Relaxed structures: I4/mmm La2O2Te(103) on R-3m NaLuS2(10-14)

4 cells of La2O2Te(103) on 5 of NaLuS2(10-14), with [33-1] along [04-4-1]; the film is strained by +4.8% and −1.3% in the plane and −1.5% along its normal. The learned potential PET-MAD placed the film on the substrate, for up to three pairs of terminations. DFT then relaxed up to 6 Å on each side of the interface, with the rest of the substrate held and the rest of the film rigid, and the same atoms of each slab alone.

The interface (56 La, 35 Lu, 35 Na, 56 O, 70 S and 28 Te atoms), relaxed in r2SCAN+rVV10:
280
Lattice="-7.7297 7.9165 0 -11.5945 -7.9165 0 0 0 51.2" pbc="T T F"
S -17.388 -1.284 6.587
S -13.523 -1.284 6.587
S -9.658 -1.284 6.587
S -5.793 -1.284 6.587
S -1.929 -1.284 6.587
Na -15.455 -3.39 6.704
Na -11.59 -3.39 6.704
Na -7.725 -3.39 6.704
Na -11.59 4.527 6.704
Na -7.726 4.527 6.704
S -13.525 -5.587 6.815
S -9.66 -5.587 6.815
S -13.525 2.329 6.815
S -9.66 2.329 6.815
S -5.795 2.329 6.815
Lu -11.592 -7.476 6.915
Lu -15.457 0.44 6.915
Lu -11.592 0.44 6.915
Lu -7.728 0.44 6.915
Lu -3.863 0.44 6.915
S -11.593 -7.337 9.484
Lu -13.526 -5.45 9.487
Lu -9.661 -5.45 9.487
Na -17.392 -1.538 9.468
Na -13.527 -1.538 9.468
Na -9.662 -1.538 9.468
Na -5.797 -1.538 9.468
S -15.458 0.579 9.484
S -11.593 0.579 9.484
S -7.728 0.579 9.484
S -3.863 0.579 9.484
Lu -13.526 2.466 9.487
Lu -9.661 2.466 9.487
Lu -5.797 2.466 9.487
Na -9.662 6.379 9.468
S -15.459 -3.616 9.584
S -11.594 -3.616 9.584
S -7.729 -3.616 9.584
S -11.594 4.301 9.584
S -7.729 4.301 9.584
S -13.527 -5.439 12.182
S -9.662 -5.439 12.182
S -13.527 2.478 12.182
S -9.662 2.478 12.182
S -5.797 2.478 12.182
Na -11.595 -7.547 12.271
Lu -15.459 -3.589 12.271
Lu -11.594 -3.589 12.271
Lu -7.73 -3.589 12.271
Na -15.459 0.369 12.271
Na -11.595 0.369 12.271
Na -7.73 0.369 12.271
Na -3.865 0.369 12.271
Lu -11.595 4.328 12.271
Lu -7.73 4.328 12.271
S -17.392 -1.739 12.359
S -13.527 -1.739 12.359
S -9.662 -1.739 12.359
S -5.797 -1.739 12.359
S -9.662 6.177 12.359
S -15.459 -3.552 14.947
S -11.595 -3.552 14.947
S -7.73 -3.552 14.947
S -11.595 4.365 14.947
S -7.73 4.365 14.947
Na -13.527 -5.66 15.035
Na -9.662 -5.66 15.035
Lu -17.392 -1.702 15.035
Lu -13.527 -1.702 15.035
Lu -9.662 -1.702 15.035
Lu -5.797 -1.702 15.035
Na -13.527 2.256 15.035
Na -9.662 2.256 15.035
Na -5.797 2.256 15.035
Lu -9.662 6.214 15.035
S -11.595 -7.769 15.123
S -15.459 0.148 15.123
S -11.595 0.148 15.123
S -7.73 0.148 15.123
S -3.865 0.148 15.123
S -17.392 -1.665 17.711
S -13.527 -1.665 17.711
S -9.662 -1.665 17.711
S -5.797 -1.665 17.711
S -9.662 6.252 17.711
Lu -11.595 -7.732 17.8
Na -15.459 -3.774 17.8
Na -11.595 -3.774 17.8
Na -7.73 -3.774 17.8
Lu -15.459 0.185 17.8
Lu -11.594 0.185 17.8
Lu -7.73 0.185 17.8
Lu -3.865 0.185 17.8
Na -11.595 4.143 17.8
Na -7.73 4.143 17.8
S -13.527 -5.882 17.888
S -9.662 -5.882 17.888
S -13.527 2.034 17.888
S -9.662 2.034 17.888
S -5.797 2.034 17.888
S -11.613 -7.712 20.499
Lu -9.676 -5.94 20.547
S -7.723 -4.037 20.452
S -15.424 0.197 20.454
S -11.562 0.219 20.47
S -7.735 0.278 20.459
S -3.897 0.274 20.502
Lu -13.454 2.042 20.515
Lu -13.536 -5.837 20.609
Na -17.386 -1.886 20.642
Na -13.457 -1.921 20.558
Na -9.672 -1.898 20.552
Na -5.791 -1.822 20.588
Lu -5.812 2.135 20.616
Lu -9.684 2.15 20.551
S -11.648 3.96 20.6
Na -9.727 6.056 20.623
S -11.545 -4.068 20.719
S -3.846 3.936 20.677
S -7.743 3.978 20.703
Lu -7.681 -3.958 22.916
Na -7.947 0.011 23.145
Na -15.161 -0.063 23.207
S -13.517 2.156 23.191
S -9.753 2.181 23.166
S -9.486 -5.895 23.277
S -13.522 -5.774 23.343
Lu -11.459 -4.011 23.41
Lu -15.339 -3.793 23.397
S -9.527 -2.268 23.412
S -13.299 -2.095 23.39
Na -11.399 -0.071 23.36
Na -0.075 -0.047 23.448
Na -3.961 0.11 23.363
S -5.878 2.248 23.4
Lu -11.678 4.063 23.372
Lu -7.925 4.07 23.381
S -9.84 5.894 23.482
S -6.014 -2.042 23.577
S -5.795 5.838 23.561
O -12.05 4.038 25.431
O -15.069 -3.662 25.485
O -14.186 0.362 25.666
O -4.129 0.352 25.713
La -7.829 -2.755 26.264
La -13.719 -1.753 26.339
La -16.374 0.984 26.258
La -6.368 0.96 26.296
Te -11.112 -4.208 26.433
La -3.776 -1.831 26.368
Te -10.049 -0.175 26.438
La -12.791 2.106 26.36
La -2.874 2.113 26.439
Te -8.598 3.603 26.399
La -5.627 4.897 26.409
Te -8.042 7.642 26.547
O -14.989 2.918 26.843
O -6.157 -1.337 27.022
O -15.897 -1.224 27.103
O -5.083 2.665 27.178
O -8.16 -2.803 28.529
O -16.762 1.167 28.546
O -7.04 1.038 28.587
O -6.081 5.054 28.712
La -11.33 -6.268 29.213
La -10.421 -2.261 29.202
La -9.329 1.638 29.18
Te -11.919 4.173 29.197
La -8.361 5.594 29.211
Te -13.892 -3.691 29.277
Te -3.252 0.231 29.319
Te -13.003 0.268 29.27
La -7.759 -4.979 29.361
La -6.731 -1.101 29.412
La -16.392 -1.049 29.456
La -5.749 2.846 29.476
O -9.973 -4.472 30.045
O -18.638 -0.525 30.091
O -9.002 -0.547 30.066
O -8.015 3.387 30.082
O -11.913 -6.152 31.51
O -10.947 -2.193 31.51
O -9.981 1.765 31.51
O -9.015 5.723 31.51
La -13.21 -1.678 32.152
La -3.548 -1.678 32.152
La -12.244 2.281 32.152
La -2.582 2.281 32.152
Te -7.07 -3.024 32.252
Te -15.766 0.935 32.252
Te -6.104 0.935 32.252
Te -5.138 4.893 32.252
La -10.586 -4.377 32.359
La -9.62 -0.419 32.359
La -8.654 3.54 32.359
La -7.687 7.498 32.359
O -12.855 -3.866 33
O -11.889 0.092 33
O -2.227 0.092 33
O -10.923 4.05 33
O -13.831 -1.572 34.458
O -4.169 -1.572 34.458
O -12.865 2.387 34.458
O -3.203 2.387 34.458
La -7.398 -5.014 35.099
La -16.094 -1.056 35.099
La -6.432 -1.056 35.099
La -5.465 2.902 35.099
Te -10.92 -6.36 35.199
Te -9.954 -2.402 35.199
Te -8.988 1.556 35.199
Te -8.021 5.515 35.199
La -13.47 -3.755 35.306
La -12.504 0.203 35.306
La -2.841 0.203 35.306
La -11.537 4.161 35.306
O -15.739 -3.244 35.948
O -6.077 -3.244 35.948
O -14.773 0.714 35.948
O -5.111 0.714 35.948
O -8.019 -4.908 37.405
O -16.715 -0.95 37.405
O -7.053 -0.95 37.405
O -6.086 3.008 37.405
La -10.281 -4.392 38.047
La -9.315 -0.434 38.047
La -8.349 3.524 38.047
La -7.383 7.482 38.047
Te -12.838 -1.78 38.147
Te -3.176 -1.78 38.147
Te -11.871 2.178 38.147
Te -2.209 2.178 38.147
La -6.691 -3.133 38.254
La -15.387 0.825 38.254
La -5.725 0.825 38.254
La -4.759 4.783 38.254
O -9.927 -6.581 38.895
O -8.961 -2.623 38.895
O -7.994 1.336 38.895
O -7.028 5.294 38.895
O -10.877 -4.278 40.332
O -9.911 -0.32 40.332
O -8.945 3.638 40.332
O -7.979 7.597 40.332
La -13.105 -3.766 40.911
La -12.139 0.192 40.911
La -2.477 0.192 40.911
La -11.173 4.15 40.911
Te -15.69 -1.149 41.116
Te -6.028 -1.149 41.116
Te -14.724 2.809 41.116
Te -5.062 2.809 41.116
La -10.476 -6.473 41.228
La -9.51 -2.515 41.228
La -8.543 1.443 41.228
La -7.577 5.401 41.228
O -12.78 -5.94 41.78
O -11.813 -1.981 41.78
O -10.847 1.977 41.78
O -9.881 5.935 41.78
O -13.65 -3.644 43.262
O -12.684 0.314 43.262
O -3.022 0.314 43.262
O -11.717 4.273 43.262
La -15.85 -3.113 43.925
La -6.188 -3.113 43.925
La -14.884 0.845 43.925
La -5.221 0.845 43.925
La -13.25 -5.837 44.023
Te -9.947 -4.51 44.014
La -12.284 -1.879 44.023
Te -18.643 -0.552 44.014
Te -8.981 -0.552 44.014
La -11.317 2.079 44.023
Te -8.015 3.406 44.014
La -10.351 6.037 44.023
O -14.547 -1.339 44.646
O -4.885 -1.339 44.646
O -13.581 2.62 44.646
O -3.919 2.62 44.646

The strained slab of I4/mmm La2O2Te(103) alone (56 La, 56 O and 28 Te atoms), relaxed in r2SCAN+rVV10:
140
Lattice="-7.7297 7.9165 0 -11.5945 -7.9165 0 0 0 32" pbc="T T F"
O -14.957 -3.497 6.524
O -5.295 -3.497 6.525
O -13.991 0.461 6.524
O -4.329 0.461 6.524
Te -10.831 -4.258 7.175
La -7.554 -2.952 7.177
Te -9.865 -0.3 7.176
La -16.25 1.006 7.177
La -6.588 1.006 7.177
Te -8.899 3.658 7.176
La -5.622 4.964 7.177
Te -7.934 7.617 7.176
La -13.647 -1.726 7.252
La -3.985 -1.726 7.252
La -12.681 2.233 7.252
La -3.019 2.233 7.252
O -15.846 -1.188 7.924
O -6.183 -1.188 7.924
O -14.879 2.77 7.924
O -5.217 2.77 7.924
O -8.02 -2.848 9.426
O -16.716 1.11 9.426
O -7.054 1.11 9.427
O -6.088 5.069 9.426
La -11.289 -6.267 9.972
La -10.323 -2.308 9.972
La -9.356 1.65 9.973
La -8.39 5.608 9.972
Te -13.841 -3.68 10.079
Te -12.876 0.278 10.08
Te -3.214 0.279 10.08
Te -11.91 4.237 10.08
La -7.694 -5.023 10.286
La -16.39 -1.064 10.286
La -6.727 -1.064 10.286
La -5.761 2.894 10.286
O -9.934 -4.502 10.875
O -18.629 -0.543 10.874
O -8.967 -0.544 10.875
O -8.001 3.415 10.875
O -11.869 -6.158 12.314
O -10.902 -2.2 12.314
O -9.936 1.759 12.314
O -8.97 5.717 12.314
La -13.165 -1.684 12.955
La -3.503 -1.684 12.955
La -12.199 2.274 12.955
La -2.537 2.274 12.955
Te -7.026 -3.03 13.055
Te -15.721 0.928 13.055
Te -6.059 0.928 13.055
Te -5.093 4.887 13.055
La -10.541 -4.383 13.162
La -9.575 -0.425 13.162
La -8.609 3.533 13.162
La -7.643 7.491 13.162
O -12.811 -3.873 13.804
O -11.844 0.086 13.804
O -2.182 0.086 13.804
O -10.878 4.044 13.804
O -13.786 -1.578 15.261
O -4.124 -1.578 15.261
O -12.82 2.38 15.261
O -3.158 2.38 15.261
La -7.353 -5.021 15.903
La -16.049 -1.062 15.903
La -6.387 -1.062 15.903
La -5.421 2.896 15.903
Te -10.875 -6.366 16.003
Te -9.909 -2.408 16.003
Te -8.943 1.55 16.003
Te -7.977 5.508 16.003
La -13.425 -3.762 16.11
La -12.459 0.197 16.11
La -2.797 0.197 16.11
La -11.493 4.155 16.11
O -15.694 -3.251 16.751
O -6.032 -3.251 16.751
O -14.728 0.707 16.751
O -5.066 0.707 16.751
O -7.974 -4.915 18.209
O -16.67 -0.956 18.209
O -7.008 -0.956 18.209
O -6.042 3.002 18.209
La -10.237 -4.399 18.85
La -9.271 -0.441 18.85
La -8.304 3.518 18.85
La -7.338 7.476 18.85
Te -12.793 -1.786 18.95
Te -3.131 -1.786 18.95
Te -11.827 2.172 18.95
Te -2.165 2.172 18.95
La -6.647 -3.14 19.057
La -15.342 0.819 19.057
La -5.681 0.819 19.057
La -4.714 4.777 19.057
O -9.882 -6.587 19.699
O -8.916 -2.629 19.699
O -7.95 1.329 19.699
O -6.983 5.287 19.699
O -10.833 -4.285 21.136
O -9.867 -0.326 21.136
O -8.9 3.632 21.136
O -7.934 7.59 21.136
La -13.06 -3.773 21.715
La -12.094 0.186 21.715
La -2.432 0.186 21.715
La -11.128 4.144 21.715
Te -15.645 -1.156 21.92
Te -5.983 -1.156 21.92
Te -14.679 2.803 21.92
Te -5.017 2.803 21.92
La -10.431 -6.48 22.032
La -9.465 -2.522 22.032
La -8.499 1.437 22.032
La -7.532 5.395 22.032
O -12.735 -5.946 22.583
O -11.769 -1.988 22.583
O -10.803 1.971 22.583
O -9.836 5.929 22.583
O -13.605 -3.65 24.066
O -12.639 0.308 24.066
O -2.977 0.308 24.066
O -11.673 4.266 24.066
La -15.805 -3.119 24.729
La -6.143 -3.119 24.729
La -14.839 0.839 24.729
La -5.177 0.839 24.729
La -13.205 -5.844 24.826
Te -9.903 -4.517 24.817
La -12.239 -1.885 24.826
Te -18.599 -0.558 24.817
Te -8.937 -0.558 24.817
La -11.273 2.073 24.826
Te -7.97 3.4 24.817
La -10.306 6.031 24.826
O -14.502 -1.345 25.45
O -4.84 -1.345 25.45
O -13.536 2.613 25.45
O -3.874 2.613 25.45
